Relaxed crystal structures

CsCuMoS4 (I-4), relaxed in r2SCAN:
{"group": "I-4", "cell": {"a": 8.393, "c": 5.407}, "sites": [["Mo", "2a", 0, 0, 0], ["Cu", "2b", 0, 0, 0.5], ["Cs", "2c", 0, 0.5, 0.25], ["S", "8g", 0.1884, 0.1025, 0.2373]]}

KCuPtS3 (P-31m), relaxed in r2SCAN:
{"group": "P-31m", "cell": {"a": 6.234, "c": 7.514}, "sites": [["Pt", "2c", "1/3", "2/3", 0], ["K", "2d", "1/3", "2/3", 0.5], ["Cu", "2e", 0, 0, 0.1705], ["S", "6k", 0.355, 0, 0.176]]}

SrCuRhS3 (P-31m), relaxed in r2SCAN:
{"group": "P-31m", "cell": {"a": 6.357, "c": 6.737}, "sites": [["Rh", "2c", "1/3", "2/3", 0], ["Sr", "2d", "1/3", "2/3", 0.5], ["Cu", "2e", 0, 0, 0.1956], ["S", "6k", 0.3522, 0, 0.1893]]}

K2Cu2Pt3S8 (C2/m), relaxed in r2SCAN:
{"group": "C2/m", "cell": {"a": 12.335, "b": 7.212, "c": 7.513, "beta": 90.28}, "sites": [["Pt", "2b", 0, 0.5, 0], ["Pt", "4e", 0.25, 0.25, 0], ["K", "4f", 0.25, 0.25, 0.5], ["Cu", "4i", -0.0032, 0, 0.1696], ["S", "4i", 0.1746, 0, 0.1763], ["S", "8j", 0.4127, 0.233, 0.1827], ["S", "4i", 0.6675, 0, 0.1549]]}

RbCuPtS3 (P-31m), relaxed in r2SCAN:
{"group": "P-31m", "cell": {"a": 6.247, "c": 7.842}, "sites": [["Pt", "2c", "1/3", "2/3", 0], ["Rb", "2d", "1/3", "2/3", 0.5], ["Cu", "2e", 0, 0, 0.1627], ["S", "6k", 0.3549, 0, 0.1681]]}

K2Cu2PtS4 (C2/m), relaxed in r2SCAN:
{"group": "C2/m", "cell": {"a": 14.126, "b": 3.78, "c": 7.211, "beta": 111.17}, "sites": [["Pt", "2a", 0, 0, 0], ["K", "4i", 0.8651, 0, 0.4432], ["Cu", "4i", 0.3103, 0, 0.0141], ["S", "4i", 0.1872, 0, 0.1713], ["S", "4i", 0.4808, 0, 0.2014]]}

KCuPtS3 (C2/m), relaxed in r2SCAN:
{"group": "C2/m", "cell": {"a": 6.195, "b": 10.837, "c": 7.879, "beta": 105.68}, "sites": [["Pt", "4g", 0, 0.1669, 0], ["K", "4h", 0, 0.3335, 0.5], ["Cu", "4i", 0.556, 0, 0.1632], ["S", "4i", 0.202, 0, 0.1777], ["S", "8j", 0.2365, 0.3226, 0.1746]]}

KCuPtS3 (P63/mcm), relaxed in r2SCAN:
{"group": "P6_3/mcm", "cell": {"a": 6.232, "c": 15.031}, "sites": [["Pt", "4d", "1/3", "2/3", 0], ["K", "4c", "1/3", "2/3", 0.25], ["Cu", "4e", 0, 0, 0.0853], ["S", "12k", 0.3551, 0, 0.088]]}
